Relaxed crystal structures

Rb3Mg2F7 (I4/mmm), relaxed in PBE0:
{"group": "I4/mmm", "cell": {"a": 4.078, "c": 22.077}, "sites": [["Rb", "2a", 0, 0, 0], ["Rb", "4e", 0, 0, 0.1856], ["Mg", "4e", 0, 0, 0.4075], ["F", "2b", 0, 0, 0.5], ["F", "4e", 0, 0, 0.317], ["F", "8g", 0, 0.5, 0.0927]]}

Rb2ZrF6 (P-3m1), relaxed in PBE0:
{"group": "P-3m1", "cell": {"a": 6.21, "c": 4.875}, "sites": [["Zr", "1a", 0, 0, 0], ["Rb", "2d", "1/3", "2/3", 0.6866], ["F", "6i", 0.1564, 0.8436, 0.2258]]}

RbSbF6 (R-3), relaxed in PBE0:
{"group": "R-3", "cell": {"a": 7.833, "c": 8.007}, "sites": [["Sb", "3a", 0, 0, 0], ["Rb", "3b", 0, 0, 0.5], ["F", "18f", 0.1446, 0.9228, 0.139]]}

RbAsF6 (Fm-3m), relaxed in PBE0:
{"group": "Fm-3m", "cell": {"a": 9.133}, "sites": [["As", "4a", 0, 0, 0], ["Rb", "4b", 0.5, 0.5, 0.5], ["F", "24e", 0.1898, 0, 0]]}

Rb2GeF6 (Fm-3m), relaxed in PBE0:
{"group": "Fm-3m", "cell": {"a": 8.672}, "sites": [["Ge", "4a", 0, 0, 0], ["Rb", "8c", 0.25, 0.25, 0.25], ["F", "24e", 0.2079, 0, 0]]}

Rb2PoF6 (Fm-3m), relaxed in PBE0:
{"group": "Fm-3m", "cell": {"a": 9.218}, "sites": [["Po", "4a", 0, 0, 0], ["Rb", "8c", 0.25, 0.25, 0.25], ["F", "24e", 0.2308, 0, 0]]}

Rb2PoF6 (I4/m), relaxed in PBE0:
{"group": "I4/m", "cell": {"a": 7.443, "c": 9.193}, "sites": [["Po", "2a", 0, 0, 0], ["Rb", "4d", 0, 0.5, 0.25], ["F", "4e", 0, 0, 0.2311], ["F", "8h", 0.2875, 0.0162, 0]]}

Rb2ZrF6 (I4/m), relaxed in PBE0:
{"group": "I4/m", "cell": {"a": 6.779, "c": 9.286}, "sites": [["Zr", "2a", 0, 0, 0], ["Rb", "4d", 0, 0.5, 0.25], ["F", "4e", 0, 0, 0.2159], ["F", "8h", 0.2814, 0.0933, 0]]}

Rb2SnF6 (Fm-3m), relaxed in PBE0:
{"group": "Fm-3m", "cell": {"a": 8.922}, "sites": [["Rb", "8c", 0.25, 0.25, 0.25], ["Sn", "4a", 0, 0, 0], ["F", "24e", 0.2204, 0, 0]]}

Rb2HfF6 (I4/m), relaxed in PBE0:
{"group": "I4/m", "cell": {"a": 6.745, "c": 9.298}, "sites": [["Hf", "2a", 0, 0, 0], ["Rb", "4d", 0, 0.5, 0.25], ["F", "4e", 0, 0, 0.2151], ["F", "8h", 0.281, 0.0963, 0]]}

Rb2HfF6 (R-3), relaxed in PBE0:
{"group": "R-3", "cell": {"a": 7.286, "c": 17.431}, "sites": [["Hf", "3a", 0, 0, 0], ["Rb", "6c", 0, 0, 0.2153], ["F", "18f", 0.2541, 1.1129, 0.069]]}

RbF2 (I4/mmm), relaxed in PBE0:
{"group": "I4/mmm", "cell": {"a": 3.939, "c": 17.364}, "sites": [["Rb", "4e", 0, 0, 0.3363], ["F", "4e", 0, 0, 0.0414], ["F", "4e", 0, 0, 0.176]]}

RbF2 (I4/mmm), relaxed in PBE0:
{"group": "I4/mmm", "cell": {"a": 3.962, "c": 7.774}, "sites": [["Rb", "2a", 0, 0, 0], ["F", "4e", 0, 0, 0.3765]]}

RbF2 (I4/mmm), relaxed in r2SCAN:
{"group": "I4/mmm", "cell": {"a": 3.89, "c": 7.639}, "sites": [["Rb", "2a", 0, 0, 0], ["F", "4e", 0, 0, 0.3724]]}

CsRbF4 (I41/amd), relaxed in PBE0:
{"group": "I4_1/amd", "origin": 1, "cell": {"a": 5.841, "c": 15.752}, "sites": [["Rb", "4a", 0, 0, 0], ["Cs", "4b", 0, 0, 0.5], ["F", "8e", 0, 0, 0.1844], ["F", "8e", 0, 0, 0.3066]]}

CsRb2F6 (Immm), relaxed in PBE0:
{"group": "Immm", "cell": {"a": 12.191, "b": 4.045, "c": 7.87}, "sites": [["Cs", "2a", 0, 0, 0], ["Rb", "4e", 0.335, 0, 0], ["F", "4i", 0, 0, 0.3782], ["F", "8m", 0.3217, 0, 0.3778]]}

CsRb2F6 (C2/m), relaxed in PBE0:
{"group": "C2/m", "cell": {"a": 13.92, "b": 5.765, "c": 4.856, "beta": 91.58}, "sites": [["Cs", "2a", 0, 0, 0], ["Rb", "4i", 0.3323, 0, 0.3289], ["F", "4i", 0.1334, 0, 0.4983], ["F", "4i", 0.2167, 0, 0.8201], ["F", "4i", 0.4624, 0, 0.8306]]}

CsRb2F6 (P-3m1), relaxed in PBE0:
{"group": "P-3m1", "cell": {"a": 4.592, "c": 12.702}, "sites": [["Cs", "1a", 0, 0, 0], ["Rb", "2d", "1/3", "2/3", 0.3398], ["F", "2d", "1/3", "2/3", 0.8945], ["F", "2d", "1/3", "2/3", 0.7437], ["F", "2c", 0, 0, 0.4245]]}
